Relaxed structures: R-3m MgCN2(01-12) on Fd-3m C(111)

4 cells of MgCN2(01-12) on 12 of C(111), with [01-1-1] along [10-1]; the film is strained by +0.8% and −0.6% in the plane and +0.5% along its normal. The learned potential PET-MAD placed the film on the substrate, for up to three pairs of terminations. DFT then relaxed up to 6 Å on each side of the interface, with the rest of the substrate held and the rest of the film rigid, and the same atoms of each slab alone.

The interface (196 C, 12 H, 28 Mg and 56 N atoms), relaxed in r2SCAN+rVV10:
292
Lattice="-5.0329 0 0 0 -13.0759 0 0 0 46.08" pbc="T T F"
H -3.773 -12.35 6.93
H -1.257 -12.35 6.93
H -5.031 -10.171 6.93
H -2.515 -10.171 6.93
H -3.773 -7.991 6.93
H -1.257 -7.991 6.93
H -5.031 -5.812 6.93
H -2.515 -5.812 6.93
H -3.773 -3.632 6.93
H -1.257 -3.632 6.93
H -5.031 -1.453 6.93
H -2.515 -1.453 6.93
C -3.774 -12.35 8.03
C -1.258 -12.35 8.03
C -2.516 -10.171 8.03
C 0 -10.171 8.03
C -3.774 -7.991 8.03
C -1.258 -7.991 8.03
C -2.516 -5.812 8.03
C 0 -5.812 8.03
C -3.774 -3.633 8.03
C -1.258 -3.633 8.03
C -2.516 -1.453 8.03
C 0 -1.453 8.03
C -5.032 -11.624 8.514
C -2.516 -11.624 8.514
C -3.774 -9.444 8.514
C -1.258 -9.444 8.514
C -5.032 -7.265 8.514
C -2.516 -7.265 8.514
C -3.774 -5.086 8.514
C -1.258 -5.086 8.514
C -5.032 -2.906 8.514
C -2.516 -2.906 8.514
C -3.774 -0.727 8.514
C -1.258 -0.727 8.514
C -2.516 -11.623 10.056
C 0 -11.623 10.056
C -3.775 -9.444 10.056
C -1.258 -9.444 10.056
C -2.516 -7.265 10.056
C 0 -7.265 10.056
C -3.775 -5.085 10.056
C -1.258 -5.085 10.056
C -2.516 -2.906 10.056
C 0 -2.906 10.056
C -3.775 -0.727 10.056
C -1.258 -0.727 10.056
C -3.774 -10.897 10.568
C -1.258 -10.897 10.568
C -2.516 -8.718 10.568
C 0 -8.718 10.568
C -3.774 -6.538 10.568
C -1.258 -6.538 10.568
C -2.516 -4.359 10.568
C 0 -4.359 10.568
C -3.774 -2.18 10.568
C -1.258 -2.18 10.568
C -2.516 0 10.568
C 0 0 10.568
C -3.775 -10.897 12.106
C -1.258 -10.897 12.106
C -2.517 -8.717 12.106
C 0 -8.717 12.106
C -3.775 -6.538 12.106
C -1.258 -6.538 12.106
C -2.517 -4.359 12.106
C 0 -4.359 12.106
C -3.775 -2.179 12.106
C -1.258 -2.179 12.106
C -2.517 0 12.106
C 0 0 12.106
C -3.775 -12.349 12.62
C -1.258 -12.349 12.62
C -2.517 -10.17 12.62
C 0 -10.17 12.62
C -3.775 -7.991 12.62
C -1.258 -7.991 12.62
C -2.517 -5.812 12.62
C 0 -5.812 12.62
C -3.775 -3.632 12.62
C -1.258 -3.632 12.62
C -2.517 -1.453 12.62
C 0 -1.453 12.62
C -3.775 -12.349 14.161
C -1.258 -12.349 14.161
C -2.517 -10.17 14.161
C 0 -10.17 14.161
C -3.775 -7.991 14.161
C -1.258 -7.991 14.161
C -2.517 -5.812 14.161
C 0 -5.812 14.161
C -3.775 -3.632 14.161
C -1.258 -3.632 14.161
C -2.517 -1.453 14.161
C 0 -1.453 14.161
C -2.517 -11.623 14.674
C 0 -11.623 14.674
C -3.775 -9.444 14.674
C -1.258 -9.444 14.674
C -2.517 -7.264 14.674
C 0 -7.264 14.674
C -3.775 -5.085 14.674
C -1.258 -5.085 14.674
C -2.517 -2.906 14.674
C 0 -2.906 14.674
C -3.775 -0.726 14.674
C -1.258 -0.726 14.674
C -2.517 -11.623 16.215
C 0 -11.623 16.215
C -3.775 -9.444 16.215
C -1.258 -9.444 16.215
C -2.517 -7.264 16.215
C 0 -7.264 16.215
C -3.775 -5.085 16.215
C -1.258 -5.085 16.215
C -2.517 -2.906 16.215
C 0 -2.906 16.215
C -3.775 -0.726 16.215
C -1.258 -0.726 16.215
C -3.775 -10.897 16.729
C -1.258 -10.897 16.729
C -2.517 -8.717 16.729
C 0 -8.717 16.729
C -3.775 -6.538 16.729
C -1.258 -6.538 16.729
C -2.517 -4.359 16.729
C 0 -4.359 16.729
C -3.775 -2.179 16.729
C -1.258 -2.179 16.729
C -2.517 0 16.729
C 0 0 16.729
C -3.775 -10.893 18.251
C -1.272 -10.896 18.254
C -2.518 -8.716 18.286
C -0.003 -8.712 18.257
C -3.765 -6.544 18.3
C -1.246 -6.544 18.291
C -5.029 -4.358 18.277
C -2.51 -4.357 18.292
C -3.773 -2.182 18.287
C -1.269 -2.177 18.289
C -2.522 -0.002 18.282
C -0.004 -0.009 18.267
C -3.785 -12.341 18.742
C -1.257 -12.349 18.747
C -0.011 -10.168 18.705
C -2.525 -10.162 18.799
C -3.783 -8.003 18.802
C -1.251 -8 18.804
C -5.02 -5.813 18.782
C -2.487 -5.814 18.758
C -3.772 -3.634 18.803
C -1.258 -3.629 18.784
C -0.005 -1.471 18.789
C -2.529 -1.435 18.828
C -0.028 -10.205 20.196
C -3.798 -12.343 20.328
C -0.018 -1.476 20.323
C -1.278 -12.356 20.376
C -2.536 -10.215 20.397
C -3.784 -8.022 20.375
C -1.266 -8.017 20.389
C -5.025 -5.805 20.365
C -3.746 -3.653 20.362
C -1.292 -3.644 20.386
C -0.024 -11.634 20.539
C -2.525 -5.863 20.541
C -2.539 -1.446 20.457
C -1.276 -5.112 20.655
C -2.539 -11.654 20.83
C -3.872 -9.532 20.846
C -1.219 -9.505 20.849
C -5.027 -7.261 20.861
C -2.529 -7.34 20.873
C -3.769 -5.089 20.881
C -5.019 -2.962 20.851
C -2.534 -2.893 20.916
C -3.884 -0.68 20.886
C -1.221 -0.731 20.883
N -4.31 -9.797 22.273
C -0.707 -9.708 22.335
N -4.905 -3.096 22.343
N -4.337 -0.424 22.322
N -4.906 -7.14 22.353
C -0.713 -0.512 22.374
Mg -3.035 -11.696 22.984
C -0.894 -6.829 22.989
Mg -3.292 -5.011 23.044
C -0.882 -3.358 23.016
Mg -3.081 -8.353 23.114
Mg -3.053 -1.86 23.09
N -1.472 -9.795 23.36
N -1.497 -0.355 23.382
N -1.847 -6.546 23.664
N -1.789 -3.614 23.758
N -3.371 -11.621 25.065
N -3.713 -5.085 25.125
N -3.493 -8.384 25.182
N -3.499 -1.798 25.175
Mg -1.943 -9.984 25.499
Mg -1.949 -0.177 25.512
C -4.489 -11.61 25.581
C -4.621 -8.342 25.663
Mg -2.215 -6.712 25.738
C -4.809 -5.084 25.665
C -4.62 -1.813 25.668
Mg -2.204 -3.433 25.766
N -0.564 -11.599 26.101
N -0.708 -8.286 26.146
N -0.87 -5.081 26.202
N -0.704 -1.838 26.166
N -2.543 -10.031 27.804
N -2.543 -6.762 27.804
N -2.543 -3.493 27.804
N -2.543 -0.224 27.804
Mg -1.132 -11.564 28.301
C -3.651 -9.928 28.304
Mg -1.132 -8.295 28.301
C -3.651 -6.659 28.304
Mg -1.132 -5.026 28.301
C -3.651 -3.39 28.304
Mg -1.132 -1.757 28.301
C -3.651 -0.121 28.304
N -4.76 -9.825 28.803
N -4.76 -6.556 28.803
N -4.76 -3.287 28.803
N -4.76 -0.018 28.803
N -1.511 -11.666 30.428
N -1.511 -8.397 30.428
N -1.511 -5.128 30.428
N -1.511 -1.859 30.428
C -2.619 -11.562 30.927
Mg -0.1 -9.929 30.924
C -2.619 -8.293 30.927
Mg -0.1 -6.66 30.924
C -2.619 -5.024 30.927
Mg -0.1 -3.391 30.924
C -2.619 -1.755 30.927
Mg -0.1 -0.122 30.924
N -3.729 -11.459 31.426
N -3.729 -8.19 31.426
N -3.729 -4.921 31.426
N -3.729 -1.652 31.426
N -0.479 -10.031 33.051
N -0.479 -6.762 33.051
N -0.479 -3.493 33.051
N -0.479 -0.224 33.051
Mg -4.101 -11.564 33.548
Mg -4.101 -8.295 33.548
Mg -4.101 -5.026 33.548
Mg -4.101 -1.757 33.548
C -1.587 -9.928 33.551
C -1.587 -6.659 33.551
C -1.587 -3.39 33.551
C -1.587 -0.121 33.551
N -2.697 -9.825 34.05
N -2.697 -6.556 34.05
N -2.697 -3.287 34.05
N -2.697 -0.018 34.05
N -4.493 -11.524 35.707
N -4.493 -8.255 35.707
N -4.493 -4.986 35.707
N -4.493 -1.717 35.707
C -0.599 -11.515 36.146
C -0.599 -8.246 36.146
C -0.599 -4.977 36.146
C -0.599 -1.708 36.146
Mg -3.11 -9.877 36.198
Mg -3.11 -6.608 36.198
Mg -3.11 -3.339 36.198
Mg -3.11 -0.07 36.198
N -1.734 -11.506 36.586
N -1.734 -8.237 36.586
N -1.734 -4.968 36.586
N -1.734 -1.699 36.586
N -3.393 -9.879 38.435
N -3.393 -6.61 38.435
N -3.393 -3.341 38.435
N -3.393 -0.072 38.435
Mg -1.977 -11.508 38.707
Mg -1.977 -8.239 38.707
Mg -1.977 -4.97 38.707
Mg -1.977 -1.701 38.707
C -4.568 -9.876 38.822
C -4.568 -6.607 38.822
C -4.568 -3.338 38.822
C -4.568 -0.069 38.822
N -0.694 -9.872 39.169
N -0.694 -6.603 39.169
N -0.694 -3.334 39.169
N -0.694 -0.065 39.169

The strained slab of R-3m MgCN2(01-12) alone (28 C, 28 Mg and 56 N atoms), relaxed in r2SCAN+rVV10:
112
Lattice="-5.0329 0 0 0 -13.0759 0 0 0 30.24" pbc="T T F"
N -4.544 -9.958 6.861
N -4.544 -6.689 6.861
N -4.544 -3.42 6.861
N -4.544 -0.151 6.861
C -0.67 -9.957 7.22
C -0.67 -6.688 7.22
C -0.67 -3.419 7.22
C -0.67 -0.15 7.22
Mg -3.261 -11.591 7.347
Mg -3.261 -8.322 7.347
Mg -3.261 -5.054 7.347
Mg -3.261 -1.784 7.347
N -1.847 -9.956 7.605
N -1.847 -6.687 7.605
N -1.847 -3.417 7.605
N -1.847 -0.148 7.605
N -3.51 -11.595 9.455
N -3.511 -8.326 9.455
N -3.51 -5.057 9.455
N -3.511 -1.788 9.455
Mg -2.132 -9.954 9.848
Mg -2.132 -6.685 9.848
Mg -2.132 -3.416 9.849
Mg -2.132 -0.147 9.848
C -4.65 -11.586 9.894
C -4.65 -8.318 9.894
C -4.65 -5.048 9.894
C -4.65 -1.78 9.894
N -0.758 -11.578 10.332
N -0.758 -8.309 10.332
N -0.758 -5.04 10.332
N -0.758 -1.771 10.332
N -2.543 -10.001 11.998
N -2.543 -6.732 11.998
N -2.543 -3.463 11.998
N -2.543 -0.195 11.998
Mg -1.133 -11.534 12.494
C -3.651 -9.898 12.498
Mg -1.133 -8.265 12.494
C -3.651 -6.629 12.498
Mg -1.133 -4.996 12.494
C -3.651 -3.36 12.498
Mg -1.133 -1.727 12.494
C -3.651 -0.091 12.498
N -4.761 -13.064 12.997
N -4.761 -9.795 12.997
N -4.761 -6.526 12.997
N -4.761 -3.257 12.997
N -1.511 -11.636 14.621
N -1.511 -8.367 14.621
N -1.511 -5.098 14.621
N -1.511 -1.829 14.621
C -2.62 -11.532 15.121
Mg -0.101 -9.899 15.118
C -2.62 -8.264 15.121
Mg -0.101 -6.63 15.118
C -2.62 -4.995 15.121
Mg -0.101 -3.362 15.118
C -2.62 -1.726 15.121
Mg -0.101 -0.092 15.118
N -3.729 -11.43 15.62
N -3.729 -8.161 15.62
N -3.729 -4.891 15.62
N -3.729 -1.623 15.62
N -0.479 -10.001 17.245
N -0.479 -6.732 17.245
N -0.479 -3.463 17.245
N -0.479 -0.195 17.245
Mg -4.102 -11.534 17.741
C -1.588 -9.898 17.745
Mg -4.102 -8.265 17.741
C -1.588 -6.629 17.745
Mg -4.102 -4.996 17.741
C -1.588 -3.36 17.745
Mg -4.102 -1.727 17.741
C -1.588 -0.091 17.745
N -2.697 -13.064 18.243
N -2.697 -9.795 18.243
N -2.697 -6.526 18.243
N -2.697 -3.257 18.243
N -4.493 -11.494 19.901
N -4.493 -8.225 19.901
N -4.493 -4.956 19.901
N -4.493 -1.687 19.901
C -0.599 -11.485 20.339
C -0.599 -8.216 20.339
C -0.599 -4.947 20.339
C -0.599 -1.679 20.339
Mg -3.111 -9.847 20.392
Mg -3.111 -6.578 20.392
Mg -3.111 -3.309 20.392
Mg -3.111 -0.04 20.392
N -1.735 -11.476 20.779
N -1.735 -8.207 20.779
N -1.735 -4.938 20.779
N -1.735 -1.669 20.779
N -3.393 -9.85 22.629
N -3.393 -6.581 22.629
N -3.393 -3.312 22.629
N -3.393 -0.043 22.629
Mg -1.978 -11.478 22.9
Mg -1.978 -8.209 22.9
Mg -1.978 -4.94 22.9
Mg -1.978 -1.671 22.9
C -4.568 -9.846 23.016
C -4.568 -6.577 23.016
C -4.568 -3.308 23.016
C -4.568 -0.039 23.016
N -0.694 -9.842 23.362
N -0.694 -6.573 23.362
N -0.694 -3.304 23.362
N -0.694 -0.035 23.362
